Relaxed point defects in BiYTe3 (R3m)

Each is one defect in a periodic cell, named by the atoms that it adds and removes. Nearby atoms may have rearranged, and its site needn't be the most stable one. Unless it was free, the lattice is the bulk crystal's, which may come from another functional.

One Te vacancy (Bi10Te29Y10, charge +2), relaxed in r2SCAN+rVV10:
49
Lattice="10.9185 -3.7823 0 -4.3674 2.5215 -10.4452 0 15.1291 0" pbc="T T T"
Bi 2.202 6.29 -10.44
Bi -0.023 9.997 -10.381
Bi 4.411 9.998 -10.386
Bi -4.31 10.164 -10.389
Bi 6.446 13.85 -10.417
Bi -2.155 6.345 -10.349
Te 6.507 1.279 -8.762
Te 4.386 5.024 -8.759
Te -2.23 16.404 -8.758
Te -0.023 5.015 -8.722
Te -2.196 8.819 -8.655
Te 2.175 8.761 -8.706
Te 6.581 8.821 -8.68
Te -0.02 12.545 -8.738
Te 4.313 12.529 -8.714
Te 0.062 15.144 -5.752
Te 4.35 0.016 -5.743
Te -2.21 3.808 -5.743
Te 2.178 3.793 -5.687
Te 6.562 3.798 -5.749
Te 0.012 7.556 -5.694
Te 4.428 7.599 -5.714
Te 2.17 11.333 -5.736
Te -2.183 11.382 -5.686
Te 6.574 11.358 -5.723
Y -0.069 2.521 -4.158
Y 6.522 -1.248 -4.109
Y 4.383 2.515 -4.11
Y 8.713 2.529 -4.096
Y 2.258 6.346 -4.128
Y 6.575 6.259 -4.102
Y 0.001 10.082 -4.077
Y 4.36 10.135 -4.103
Y 8.794 10.144 -4.102
Y 2.198 13.832 -4.106
Te 8.742 -2.497 -2.178
Te 6.544 1.259 -2.18
Te 4.373 5.045 -2.165
Te 2.188 8.811 -2.161
Te 4.363 12.597 -2.159
Te 2.232 1.233 -2.106
Te -0.003 5.004 -2.148
Te 8.726 5.033 -2.15
Te 6.565 8.889 -2.103
Te 0.004 12.605 -2.149
Bi 8.961 0.171 -0.166
Bi 4.126 0.131 -0.114
Bi 6.511 11.048 -0.072
Bi 2.197 11.369 -0.005

One Te vacancy (Bi10Te29Y10, charge -2), relaxed in r2SCAN+rVV10:
49
Lattice="10.9185 -3.7823 0 -4.3674 2.5215 -10.4452 0 15.1291 0" pbc="T T T"
Bi 2.192 6.225 -10.44
Bi 0.024 10.16 -10.4
Bi 4.323 10.185 -10.402
Bi -2.175 13.743 -10.359
Bi 6.506 13.797 -10.398
Bi 0.01 2.303 -10.324
Bi 2.081 15.02 -10.102
Te 6.517 1.206 -8.773
Te 4.318 4.865 -8.792
Te 6.48 8.732 -8.757
Te -2.198 8.759 -8.775
Te 4.278 12.686 -8.779
Te 0.015 4.958 -8.746
Te 2.173 8.805 -8.749
Te -0.001 12.602 -8.738
Te -2.246 16.286 -8.709
Te -2.165 3.831 -5.771
Te 2.225 3.804 -5.789
Te 0.033 15.109 -5.763
Te 4.35 0.016 -5.737
Te 6.571 3.798 -5.71
Te 0.029 7.586 -5.712
Te 4.389 7.57 -5.725
Te -2.159 11.319 -5.713
Te 6.564 11.339 -5.708
Te 2.233 11.361 -5.65
Y 6.583 -1.233 -4.151
Y 0.032 2.527 -4.169
Y 4.366 2.531 -4.094
Y 8.751 2.533 -4.079
Y 2.202 6.282 -4.095
Y 6.561 6.319 -4.059
Y 4.415 10.044 -4.052
Y 0.011 10.083 -4.066
Y 8.749 10.055 -4.098
Y 2.181 13.903 -4.06
Te 8.77 -2.523 -2.282
Te 2.147 1.302 -2.248
Te 6.546 1.252 -2.199
Te 0.039 5.033 -2.234
Te 4.381 5.025 -2.177
Te 8.747 5.042 -2.163
Te 2.197 8.805 -2.169
Te 6.581 8.822 -2.178
Te 0.009 12.604 -2.174
Te 4.458 12.602 -2.163
Bi 8.639 -0.269 -0.022
Bi 2.207 3.71 -0.021
Bi 10.88 3.665 -0.004

One Te vacancy (Bi10Te29Y10, charge +1, atomic moments summing to 0.6 μB), relaxed in r2SCAN+rVV10:
49
Lattice="10.9185 -3.7823 0 -4.3674 2.5215 -10.4452 0 15.1291 0" pbc="T T T"
Bi -2.173 6.313 -10.387
Bi 2.194 6.283 -10.432
Bi -0.008 10.036 -10.401
Bi 4.391 10.041 -10.399
Bi -4.336 10.12 -10.409
Bi 6.499 13.863 -10.425
Te 6.492 1.271 -8.761
Te 4.366 5.003 -8.755
Te -2.19 16.394 -8.761
Te -0.017 4.998 -8.736
Te -2.191 8.813 -8.695
Te 2.171 8.774 -8.716
Te 6.564 8.811 -8.704
Te -0.007 12.581 -8.741
Te 4.323 12.58 -8.734
Te 0.053 15.143 -5.75
Te 4.353 0.018 -5.747
Te -2.186 3.8 -5.734
Te 2.179 3.79 -5.714
Te 6.561 3.821 -5.732
Te 0.01 7.565 -5.704
Te 4.398 7.58 -5.706
Te 2.175 11.336 -5.731
Te -2.182 11.37 -5.694
Te 6.572 11.357 -5.73
Y 6.532 -1.246 -4.116
Y -0.025 2.513 -4.128
Y 4.374 2.523 -4.118
Y 8.721 2.529 -4.101
Y 2.214 6.314 -4.101
Y 6.564 6.296 -4.08
Y 0.001 10.082 -4.077
Y 4.368 10.116 -4.108
Y 8.784 10.129 -4.109
Y 2.195 13.846 -4.108
Te 8.741 -2.508 -2.189
Te 6.541 1.273 -2.198
Te 4.373 5.046 -2.165
Te 8.725 5.042 -2.151
Te 2.187 8.809 -2.165
Te 0.006 12.605 -2.156
Te 4.358 12.594 -2.181
Te 2.263 1.226 -2.107
Te -0.041 4.993 -2.13
Te 6.574 8.917 -2.105
Bi 8.789 0.063 -0.071
Bi 4.306 0.033 -0.043
Bi 6.516 11.223 -0.024
Bi 2.194 11.361 0.001

One Te vacancy (Bi10Te29Y10, charge -1, atomic moments summing to 0.7 μB), relaxed in r2SCAN+rVV10:
49
Lattice="10.9185 -3.7823 0 -4.3674 2.5215 -10.4452 0 15.1291 0" pbc="T T T"
Bi 4.285 2.311 -10.38
Bi 2.194 6.227 -10.424
Bi 6.541 6.238 -10.435
Bi 0.047 10.154 -10.426
Bi 4.325 10.151 -10.425
Bi -2.203 13.825 -10.418
Bi 6.549 13.855 -10.428
Bi 0.113 2.281 -10.346
Bi 2.171 14.387 -10.339
Te 6.544 1.236 -8.759
Te 0.019 4.922 -8.767
Te 4.339 4.899 -8.765
Te -2.165 8.802 -8.768
Te 6.502 8.783 -8.752
Te 0.046 12.71 -8.774
Te 4.289 12.703 -8.779
Te 2.171 8.803 -8.744
Te -2.211 16.336 -8.745
Te 4.337 0.035 -5.732
Te -2.167 3.814 -5.73
Te 2.2 3.791 -5.741
Te 6.566 3.795 -5.696
Te 0.012 7.568 -5.71
Te 4.376 7.554 -5.726
Te -2.161 11.329 -5.73
Te 2.199 11.365 -5.689
Te 6.551 11.36 -5.731
Te 0.004 15.153 -5.737
Y 6.543 -1.228 -4.138
Y 0.022 2.54 -4.102
Y 4.366 2.531 -4.075
Y 8.743 2.529 -4.065
Y 2.185 6.288 -4.079
Y 6.564 6.324 -4.07
Y 0.007 10.076 -4.076
Y 4.386 10.059 -4.097
Y 8.736 10.066 -4.124
Y 2.162 13.899 -4.088
Te 8.696 -2.542 -2.206
Te 6.543 1.24 -2.172
Te 2.163 1.282 -2.18
Te 0.01 5.034 -2.164
Te 4.389 5.054 -2.155
Te 8.743 5.056 -2.15
Te 2.197 8.817 -2.167
Te 6.569 8.847 -2.177
Te -0.01 12.611 -2.179
Te 4.368 12.609 -2.199
Bi 2.231 3.739 -0.008

One Te vacancy (Bi10Te29Y10, charge -3, atomic moments summing to 0.6 μB), relaxed in r2SCAN+rVV10:
49
Lattice="10.9185 -3.7823 0 -4.3674 2.5215 -10.4452 0 15.1291 0" pbc="T T T"
Bi 0.126 2.325 -10.363
Bi 4.258 2.33 -10.369
Bi -2.079 13.771 -10.418
Te 4.3 12.618 -8.872
Te 6.555 1.173 -8.79
Te -0.007 4.977 -8.809
Te 4.329 4.959 -8.796
Te -2.208 8.742 -8.835
Te 6.521 8.736 -8.811
Te 2.17 8.811 -8.794
Te 0.04 12.577 -8.807
Te -2.193 16.3 -8.781
Bi 2.193 0.889 -8.619
Te 2.181 3.723 -5.803
Te -2.194 3.753 -5.763
Te 6.557 3.756 -5.752
Te 0.007 7.541 -5.759
Te 4.364 7.557 -5.753
Te 4.405 -0.04 -5.748
Te -2.176 11.327 -5.742
Te 2.21 11.315 -5.734
Te 6.554 11.313 -5.719
Te 0.001 15.063 -5.738
Y 6.574 -1.32 -4.07
Y -0.026 2.46 -4.111
Y 4.356 2.486 -4.12
Y 8.735 2.48 -4.123
Y 2.183 6.242 -4.149
Y 6.547 6.299 -4.117
Y -0.006 10.06 -4.128
Y 4.397 10.058 -4.064
Y 8.716 10.051 -4.073
Y 2.221 13.828 -4.092
Te 2.171 1.247 -2.272
Te 0.03 5.014 -2.273
Te 8.737 -2.562 -2.219
Te 6.551 1.233 -2.215
Te 4.371 4.993 -2.239
Te 8.737 4.996 -2.235
Te 2.174 8.774 -2.229
Te 6.553 8.762 -2.22
Te -0.003 12.563 -2.218
Te 4.364 12.587 -2.213
Bi 2.183 3.705 -0.084
Bi 6.548 3.745 -0.034
Bi 10.896 3.708 -0.048
Bi 4.4 7.659 -0.003
Bi 8.739 7.65 -0.002
Bi 10.859 11.25 -0.012

One Y vacancy (Bi10Te30Y9, charge -3), relaxed in r2SCAN+rVV10:
49
Lattice="10.9185 -3.7823 0 -4.3674 2.5215 -10.4452 0 15.1291 0" pbc="T T T"
Bi -2.191 6.269 -10.406
Bi 0.04 10.08 -10.428
Bi 4.392 10.071 -10.387
Bi -4.354 10.152 -10.42
Te 4.343 5.011 -8.777
Te 2.17 8.8 -8.762
Te -0.005 12.603 -8.762
Te 2.176 1.241 -8.735
Te 6.521 1.233 -8.717
Te -0.008 4.995 -8.732
Te -2.198 8.813 -8.742
Te 6.521 8.812 -8.688
Te 4.358 12.606 -8.715
Te -2.18 16.359 -8.725
Te 4.392 0.011 -5.695
Te -2.157 3.818 -5.742
Te 2.205 3.808 -5.694
Te 6.567 3.799 -5.703
Te 0.02 7.599 -5.684
Te 4.378 7.56 -5.681
Te -2.166 11.347 -5.689
Te 2.199 11.365 -5.697
Te 6.567 11.415 -5.673
Te 0.005 15.136 -5.693
Y 4.377 2.449 -4.114
Y 8.732 2.449 -4.106
Y -0.073 2.564 -4.133
Y 2.187 6.31 -4.073
Y 6.562 6.298 -4.07
Y 0.023 10.107 -4.061
Y 4.446 10.145 -4.118
Y 8.681 10.143 -4.114
Y 2.261 13.92 -4.119
Te 2.163 1.281 -2.174
Te 0.008 5.033 -2.163
Te 4.365 5.034 -2.175
Te 8.753 5.049 -2.177
Te 2.196 8.824 -2.183
Te 6.55 8.817 -2.159
Te 0 12.633 -2.184
Te 8.77 -2.553 -2.109
Te 6.551 1.239 -2.15
Te 4.335 12.589 -2.105
Bi 6.536 3.633 -0.107
Bi 2.261 11.439 -0.066
Bi 10.851 -3.752 -0.048
Bi 4.357 -0.042 -0.013
Bi 8.722 -0.027 -0.037
Bi 6.574 11.369 -0.02

One Y vacancy (Bi10Te30Y9, charge -2, atomic moments summing to 0.6 μB), loosely relaxed in r2SCAN+rVV10:
49
Lattice="10.9185 -3.7823 0 -4.3674 2.5215 -10.4452 0 15.1291 0" pbc="T T T"
Bi -0.027 2.479 -10.442
Bi -2.173 6.296 -10.42
Bi 4.382 10.046 -10.389
Bi 0.045 10.086 -10.419
Bi -4.346 10.152 -10.42
Te 2.197 1.22 -8.757
Te 6.546 1.238 -8.753
Te 4.345 5.016 -8.781
Te 2.177 8.791 -8.767
Te -0.013 12.609 -8.774
Te 4.371 12.597 -8.75
Te -0.005 5.006 -8.749
Te -2.192 8.82 -8.741
Te 6.528 8.815 -8.707
Te -2.198 16.358 -8.742
Te 2.215 3.733 -5.681
Te -2.275 3.779 -5.683
Te 6.558 3.797 -5.7
Te 0.008 7.586 -5.697
Te 4.373 7.58 -5.696
Te -2.174 11.388 -5.701
Te 2.192 11.374 -5.699
Te 0.064 15.131 -5.699
Te 4.536 -0.08 -5.646
Te 6.525 11.567 -5.602
Y -0.107 2.547 -4.11
Y 8.723 2.457 -4.096
Y 2.182 6.301 -4.094
Y 6.562 6.316 -4.086
Y 0.009 10.1 -4.075
Y 4.427 10.143 -4.113
Y 8.666 10.184 -4.128
Y 4.416 2.5 -4.039
Y 2.226 13.849 -4.037
Te 2.184 1.268 -2.167
Te 0.007 5.034 -2.174
Te 4.368 5.05 -2.176
Te 8.743 5.042 -2.183
Te 2.188 8.814 -2.189
Te 6.551 8.824 -2.179
Te -0.025 12.627 -2.189
Te 8.753 -2.537 -2.118
Te 6.552 1.218 -2.145
Te 4.358 12.605 -2.111
Bi 6.546 3.635 -0.109
Bi 2.262 11.444 -0.087
Bi 10.848 11.377 -0.083
Bi 8.742 -0.017 -0.035
Bi 6.577 11.339 -0.027

One Bi vacancy (Bi9Te30Y10, charge -3), relaxed in r2SCAN+rVV10:
49
Lattice="10.9185 -3.7823 0 -4.3674 2.5215 -10.4452 0 15.1291 0" pbc="T T T"
Bi 4.463 2.426 -10.412
Bi -0.078 2.45 -10.401
Bi -2.285 6.202 -10.41
Bi 6.548 6.342 -10.443
Bi -0.014 10.087 -10.438
Bi 4.395 10.22 -10.398
Bi 2.31 13.811 -10.367
Bi -2.167 13.997 -10.406
Te 6.546 1.125 -8.848
Te -0.034 5.004 -8.755
Te 4.35 5.04 -8.778
Te -2.21 8.813 -8.774
Te 2.149 8.789 -8.774
Te -0.018 12.577 -8.756
Te 4.412 12.6 -8.756
Te -2.243 16.416 -8.816
Te 2.209 1.227 -8.748
Te 6.54 8.854 -8.749
Te 4.378 -0.021 -5.71
Te -2.154 3.791 -5.723
Te 2.178 3.793 -5.72
Te 6.54 3.8 -5.718
Te -0.002 7.582 -5.709
Te 4.382 7.588 -5.714
Te 6.574 11.344 -5.698
Te -2.189 11.381 -5.698
Te 2.183 11.366 -5.684
Te 0.014 15.128 -5.674
Y 6.589 -1.259 -4.077
Y 4.348 2.493 -4.076
Y 8.707 2.529 -4.094
Y 2.184 6.312 -4.098
Y 6.551 6.294 -4.083
Y -0.009 10.121 -4.062
Y 4.364 10.105 -4.081
Y 0.008 2.502 -4.046
Y 8.769 10.102 -4.022
Y 2.189 13.88 -4.033
Te 8.722 -2.499 -2.186
Te 2.196 1.272 -2.184
Te 6.553 1.271 -2.208
Te 8.73 5.024 -2.184
Te 0.002 5.061 -2.186
Te 4.371 5.053 -2.205
Te 2.185 8.809 -2.197
Te 6.543 8.822 -2.177
Te 0.004 12.591 -2.173
Te 4.374 12.601 -2.173
Bi 6.534 3.765 -0.022

One interstitial Te atom (Bi10Te31Y10, charge -2), loosely relaxed in r2SCAN+rVV10:
51
Lattice="10.9185 -3.7823 0 -4.3674 2.5215 -10.4452 0 15.1291 0" pbc="T T T"
Bi 0.135 2.673 -10.414
Bi -2.193 6.3 -10.369
Bi 4.468 9.935 -10.29
Bi 6.246 6.278 -10.187
Bi 2.223 6.58 -10.194
Te 7.083 9.198 -8.94
Te -0.048 12.688 -8.928
Te -2.075 16.476 -8.853
Te 2.158 1.124 -8.782
Te 6.531 1.089 -8.79
Te 4.248 4.387 -8.812
Te 1.56 9.214 -8.795
Te 4.39 12.552 -8.755
Te 0.028 5.131 -8.661
Te -2.36 8.807 -8.723
Te 4.333 7.634 -8.382
Te 4.378 0.064 -5.785
Te -2.08 3.808 -5.806
Te -2.272 11.278 -5.808
Te 6.495 11.335 -5.775
Te 0.021 15.133 -5.806
Te 2.228 3.831 -5.651
Te 6.572 3.788 -5.682
Te 0.06 7.491 -5.692
Te 2.257 11.388 -5.747
Te 4.367 7.534 -5.205
Y 6.628 -1.217 -4.243
Y 8.704 10.029 -4.229
Y -0.016 10.112 -4.242
Y 0.024 2.495 -4.117
Y 4.405 2.509 -4.059
Y 8.76 2.502 -4.091
Y 2.201 13.902 -4.147
Y 4.369 10.189 -3.953
Y 6.642 6.231 -3.94
Y 2.098 6.253 -3.884
Te 8.764 -2.681 -2.386
Te 1.993 8.992 -2.261
Te -0.039 12.599 -2.326
Te 4.556 12.824 -2.298
Te 2.205 1.249 -2.193
Te 6.628 1.233 -2.235
Te 8.819 5.009 -2.236
Te 6.574 8.817 -2.166
Te -0.047 4.963 -2.114
Te 4.367 4.972 -2.078
Bi 2.391 11.574 -0.307
Bi 4.004 7.669 -0.16
Bi 8.717 -0.332 -0.137
Bi 6.63 11.244 -0.061
Bi 0.044 15.043 -0.072

One interstitial Te atom (Bi10Te31Y10, charge -1, atomic moments summing to 0.7 μB), loosely relaxed in r2SCAN+rVV10:
51
Lattice="10.9185 -3.7823 0 -4.3674 2.5215 -10.4452 0 15.1291 0" pbc="T T T"
Bi -2.145 6.256 -10.422
Bi 4.402 10.089 -10.341
Bi 2.347 6.474 -10.168
Te -2.088 16.472 -8.887
Te 6.536 1.126 -8.791
Te 2.114 1.185 -8.765
Te 4.313 4.548 -8.801
Te -2.29 8.754 -8.764
Te -0.08 12.619 -8.849
Te 4.268 12.699 -8.815
Te 0.057 5.145 -8.668
Te 1.918 9.12 -8.702
Te 5.212 7.653 -8.556
Te 6.96 9.971 -8.548
Te 4.357 0.034 -5.774
Te -2.162 3.765 -5.833
Te -2.289 11.285 -5.807
Te -0.043 15.039 -5.838
Te 2.216 3.801 -5.73
Te 6.534 3.781 -5.742
Te 0.045 7.512 -5.711
Te 2.205 11.337 -5.682
Te 6.418 11.368 -5.524
Te 4.231 7.592 -5.373
Y -0.009 2.423 -4.236
Y 8.725 2.49 -4.158
Y 8.691 10.007 -4.159
Y -0.076 10.074 -4.172
Y 2.164 13.886 -4.157
Y 6.573 -1.171 -4.125
Y 4.385 2.5 -4.09
Y 6.535 6.249 -4.037
Y 2.093 6.207 -3.931
Y 4.274 10.134 -3.871
Te 8.749 -2.655 -2.329
Te -0.077 4.787 -2.258
Te 8.723 4.983 -2.255
Te -0.043 12.58 -2.28
Te 2.162 1.24 -2.243
Te 6.619 1.29 -2.224
Te 4.425 12.856 -2.229
Te 4.38 4.958 -2.105
Te 6.564 8.768 -2.127
Te 1.987 8.855 -2.137
Bi 2.324 11.438 -0.241
Bi 8.703 -0.302 -0.094
Bi 10.785 3.419 -0.117
Bi 6.501 11.349 -0.07
Bi 0.015 15.091 -0.093
Bi 4.469 0.185 0.001
Bi 4.231 7.588 -0.047

One interstitial Y atom (Bi10Te30Y11, charge +3), relaxed in r2SCAN+rVV10:
51
Lattice="10.9185 -3.7823 0 -4.3674 2.5215 -10.4452 0 15.1291 0" pbc="T T T"
Bi -2.202 6.228 -10.401
Bi 2.215 6.322 -10.4
Bi -0.062 9.86 -10.436
Bi 2.269 13.972 -10.443
Bi 4.392 2.58 -10.344
Te -2.158 16.415 -8.957
Te 6.514 8.779 -8.911
Te 0.031 12.54 -8.912
Te 6.527 1.225 -8.677
Te 2.172 1.291 -8.71
Te 0.005 5.016 -8.735
Te 4.357 5.054 -8.671
Te -2.243 8.73 -8.691
Te 2.158 8.797 -8.695
Te 4.345 12.607 -8.72
Y -2.172 13.871 -7.264
Te -2.146 3.807 -5.75
Te 2.186 3.766 -5.756
Te 0.006 7.601 -5.76
Te 4.367 -0.001 -5.744
Te 6.541 3.819 -5.726
Te 4.406 7.575 -5.745
Te 2.192 11.35 -5.721
Te 6.588 11.344 -5.6
Te -2.2 11.397 -5.588
Te -0.047 15.114 -5.58
Y 2.187 6.287 -4.162
Y 6.588 -1.143 -4.108
Y 4.36 2.51 -4.107
Y 0.018 2.606 -4.061
Y 8.746 2.566 -4.122
Y 0.048 10.05 -4.064
Y 4.302 10.031 -4.072
Y 2.254 13.835 -4.059
Y 6.48 6.263 -4.022
Y 8.695 10.084 -3.706
Te 2.171 1.248 -2.187
Te 6.574 1.29 -2.177
Te 4.32 5.013 -2.156
Te -0.005 5.065 -2.179
Te 8.745 5.052 -2.168
Te 2.177 8.743 -2.179
Te 4.441 12.604 -2.214
Te 8.733 -2.421 -2.122
Te 6.457 8.8 -2.084
Te 0.036 12.585 -2.141
Bi 2.248 11.305 -0.318
Bi 4.513 0.093 -0.08
Bi 10.84 -3.718 -0.01
Bi 10.91 3.642 -0.016
Bi 8.631 7.617 -0.009

One interstitial Y atom (Bi10Te30Y11, charge +2, atomic moments summing to 0.7 μB), relaxed in r2SCAN+rVV10:
51
Lattice="10.9185 -3.7823 0 -4.3674 2.5215 -10.4452 0 15.1291 0" pbc="T T T"
Bi 4.383 2.564 -10.364
Bi -2.199 6.24 -10.412
Bi 2.216 6.324 -10.408
Te -2.16 16.554 -8.871
Te 6.367 8.689 -8.81
Te 0.143 12.48 -8.836
Te 6.519 1.234 -8.696
Te 2.162 1.279 -8.728
Te 0.011 5.024 -8.744
Te 4.36 5.041 -8.697
Te -2.235 8.745 -8.718
Te 2.154 8.799 -8.716
Te 4.351 12.61 -8.747
Y -2.193 13.857 -7.336
Te 0.01 7.598 -5.752
Te 4.367 0.005 -5.743
Te -2.158 3.804 -5.739
Te 2.19 3.787 -5.749
Te 6.545 3.815 -5.729
Te 4.387 7.574 -5.717
Te 2.199 11.347 -5.715
Te 6.578 11.339 -5.619
Te -2.183 11.363 -5.625
Te -0.025 15.115 -5.63
Y 6.569 -1.17 -4.096
Y 4.36 2.516 -4.113
Y 0.014 2.589 -4.08
Y 8.747 2.562 -4.123
Y 2.174 6.3 -4.121
Y 4.314 10.043 -4.052
Y 2.246 13.831 -4.058
Y 6.491 6.275 -4.036
Y 0.057 10.058 -4.049
Y 8.721 10.07 -3.804
Te 2.17 1.252 -2.2
Te 6.571 1.288 -2.187
Te -0.014 5.047 -2.181
Te 4.333 5.013 -2.162
Te 8.739 5.05 -2.178
Te 2.185 8.773 -2.163
Te 4.423 12.603 -2.213
Te 8.734 -2.446 -2.148
Te 6.487 8.805 -2.107
Te 0.044 12.581 -2.132
Bi 4.492 0.085 -0.084
Bi 2.235 11.332 -0.082
Bi 10.855 -3.721 -0.026
Bi 4.322 7.39 -0.004
Bi -0.007 7.452 -0.029
Bi 8.649 7.608 -0.018
Bi 6.621 11.435 -0.024

One interstitial Bi atom (Bi11Te30Y10, charge +5), loosely relaxed in r2SCAN+rVV10:
51
Lattice="10.9185 -3.7823 0 -4.3674 2.5215 -10.4452 0 15.1291 0" pbc="T T T"
Bi 4.283 2.273 -10.408
Te 6.806 9.092 -8.949
Te 2.042 1.112 -8.765
Te 2.285 8.725 -8.756
Te -2.167 8.88 -8.794
Te -0.023 12.614 -8.792
Te 4.378 12.596 -8.766
Te -2.156 16.449 -8.787
Te 6.506 1.21 -8.731
Te -0.212 5.075 -8.728
Te 3.49 4.403 -8.218
Bi 4.668 7.093 -7.996
Te -2.131 3.856 -5.851
Te 6.659 11.429 -5.85
Te 4.363 0.063 -5.842
Te 6.55 3.877 -5.789
Te -2.221 11.365 -5.789
Te 2.209 11.36 -5.765
Te -0.025 15.152 -5.811
Te 2.212 3.7 -5.714
Te 0.098 7.544 -5.727
Te 4.301 7.608 -5.236
Y 6.587 -1.14 -4.256
Y 8.733 2.562 -4.165
Y -0.033 10.119 -4.184
Y 4.508 10.437 -4.155
Y 2.186 13.943 -4.195
Y -0.149 2.454 -4.099
Y 4.503 2.47 -4.083
Y 8.756 10.078 -4.15
Y 6.728 6.222 -3.969
Y 1.976 6.151 -3.928
Te 2.144 1.332 -2.279
Te 4.448 12.779 -2.251
Te 8.67 -2.475 -2.2
Te 6.603 1.238 -2.209
Te -0.146 4.981 -2.16
Te 8.822 5.008 -2.151
Te 2.28 8.752 -2.207
Te 6.529 8.864 -2.238
Te 0.023 12.611 -2.237
Te 4.421 4.992 -2.122
Bi 0.296 7.79 -0.19
Bi 2.445 11.627 -0.176
Bi 4.317 7.646 -0.092
Bi 8.825 7.698 -0.135
Bi 0.019 0.019 -0.028
Bi 4.366 0.109 -0.016
Bi 6.334 3.657 -0.009
Bi 2.064 3.812 -0.026
Bi 6.551 11.25 -0.013

One interstitial Bi atom (Bi11Te30Y10, charge +4, atomic moments summing to 0.6 μB), relaxed in r2SCAN+rVV10:
51
Lattice="10.9185 -3.7823 0 -4.3674 2.5215 -10.4452 0 15.1291 0" pbc="T T T"
Bi 0.006 2.616 -10.428
Te 6.819 9.058 -8.95
Te 2.202 8.777 -8.813
Te -2.169 8.867 -8.788
Te -0.018 12.622 -8.788
Te 4.372 12.595 -8.755
Te -2.159 16.447 -8.758
Te 2.083 1.126 -8.749
Te 6.51 1.215 -8.734
Te -0.15 5.079 -8.723
Te 3.667 4.459 -8.435
Bi 4.591 7.189 -8.017
Te 4.372 0.057 -5.826
Te -2.12 3.843 -5.825
Te 6.534 3.852 -5.78
Te -2.215 11.351 -5.787
Te 2.215 11.351 -5.758
Te 6.63 11.398 -5.838
Te -0.006 15.163 -5.796
Te 2.162 3.757 -5.694
Te 0.065 7.553 -5.721
Te 4.293 7.59 -5.223
Y 6.597 -1.165 -4.249
Y 8.714 2.554 -4.155
Y -0.029 10.115 -4.172
Y 8.764 10.077 -4.162
Y 2.195 13.93 -4.187
Y -0.084 2.475 -4.082
Y 4.423 2.496 -4.098
Y 4.485 10.396 -4.118
Y 6.714 6.214 -3.983
Y 1.97 6.152 -3.931
Te 8.682 -2.533 -2.228
Te 6.569 1.236 -2.212
Te 2.163 1.282 -2.217
Te 2.244 8.807 -2.188
Te 6.546 8.848 -2.23
Te 0.028 12.611 -2.236
Te 4.452 12.766 -2.246
Te -0.157 5.006 -2.112
Te 4.383 5.016 -2.144
Te 8.806 5.009 -2.149
Bi 0.275 7.719 -0.177
Bi 2.438 11.618 -0.159
Bi 6.372 3.655 -0.074
Bi 4.306 7.672 -0.105
Bi 8.817 7.701 -0.132
Bi 8.676 -0.255 -0.034
Bi 0.025 0.016 -0.014
Bi 2.098 3.792 -0.007
Bi 6.567 11.285 -0.002

Te in place of one Y atom (Bi10Te31Y9, charge +1), relaxed in r2SCAN+rVV10:
50
Lattice="10.9185 -3.7823 0 -4.3674 2.5215 -10.4452 0 15.1291 0" pbc="T T T"
Bi -2.172 6.32 -10.435
Bi 6.545 6.3 -10.401
Bi 0 10.095 -10.409
Bi 4.36 10.084 -10.398
Bi 6.551 13.855 -10.441
Te 2.194 1.24 -8.772
Te 6.539 1.247 -8.77
Te -0.015 5.019 -8.759
Te -2.181 16.361 -8.759
Te 4.345 5.014 -8.748
Te -2.207 8.809 -8.722
Te 2.161 8.798 -8.729
Te 6.544 8.833 -8.716
Te -0.003 12.598 -8.732
Te 4.348 12.599 -8.736
Te 4.442 -0.019 -5.708
Te 2.18 3.746 -5.72
Te -2.202 3.759 -5.74
Te 6.556 3.791 -5.725
Te -0.019 7.546 -5.737
Te 4.386 7.611 -5.737
Te -2.184 11.39 -5.726
Te 2.199 11.359 -5.725
Te 6.553 11.407 -5.736
Te 0.04 15.122 -5.688
Te 6.577 -1.246 -4.279
Y 2.184 6.306 -4.116
Y 6.551 6.322 -4.097
Y -0.006 10.079 -4.109
Y 0.043 2.481 -4.021
Y 4.387 2.591 -4.043
Y 8.72 2.577 -4.047
Y 4.31 10.069 -4.033
Y 8.778 10.073 -4.044
Y 2.169 13.829 -4.033
Te 8.762 -2.549 -2.165
Te 2.224 1.255 -2.167
Te 6.552 1.281 -2.18
Te -0.003 5.062 -2.184
Te 4.36 5.073 -2.176
Te 8.728 5.065 -2.164
Te 2.151 8.796 -2.181
Te 6.543 8.822 -2.176
Te -0.006 12.571 -2.159
Te 4.359 12.589 -2.157
Bi 4.398 -0.017 -0.022
Bi 8.741 -0.007 -0.038
Bi 6.566 3.773 -0.012
Bi 2.216 11.341 -0.003
Bi 6.558 11.344 -0.017

Te in place of one Y atom (Bi10Te31Y9, charge -1), relaxed in r2SCAN+rVV10:
50
Lattice="10.9185 -3.7823 0 -4.3674 2.5215 -10.4452 0 15.1291 0" pbc="T T T"
Bi -2.18 6.308 -10.387
Bi 6.547 6.3 -10.391
Bi 0.039 10.095 -10.356
Bi 2.194 13.878 -10.433
Bi 4.367 10.056 -10.336
Te 2.146 1.262 -8.759
Te 0.031 5.021 -8.766
Te 6.52 1.261 -8.732
Te 4.324 5.009 -8.742
Te -2.206 8.811 -8.695
Te 2.172 8.785 -8.714
Te 6.536 8.755 -8.717
Te 0.006 12.609 -8.698
Te 4.358 12.607 -8.712
Te -2.164 16.363 -8.734
Te -1.857 3.99 -5.865
Te 4.094 0.212 -5.822
Te 6.568 10.99 -5.807
Te 2.192 3.771 -5.657
Te 6.558 3.803 -5.674
Te -0.01 7.587 -5.68
Te 4.35 7.566 -5.667
Te -2.159 11.361 -5.662
Te 2.223 11.372 -5.666
Te -0.002 15.122 -5.635
Te 6.569 -1.263 -5.484
Y 2.16 6.308 -4.054
Y 6.552 6.326 -4.055
Y -0.002 2.504 -4.012
Y 4.39 2.573 -3.99
Y 8.718 2.558 -4.001
Y 0.026 10.094 -4.047
Y 4.34 10.071 -3.992
Y 8.77 10.075 -3.977
Y 2.191 13.859 -4
Te 6.555 1.242 -2.163
Te 8.75 5.083 -2.153
Te 8.756 -2.552 -2.102
Te 2.192 1.278 -2.132
Te -0.008 5.024 -2.141
Te 4.356 5.084 -2.14
Te 2.164 8.799 -2.138
Te 6.542 8.813 -2.11
Te 0.016 12.589 -2.117
Te 4.361 12.599 -2.112
Bi 6.563 3.67 -0.094
Bi 10.865 -3.746 -0.016
Bi 4.36 -0.036 -0.018
Bi 8.713 -0.007 -0.021
Bi 2.277 11.397 -0.012
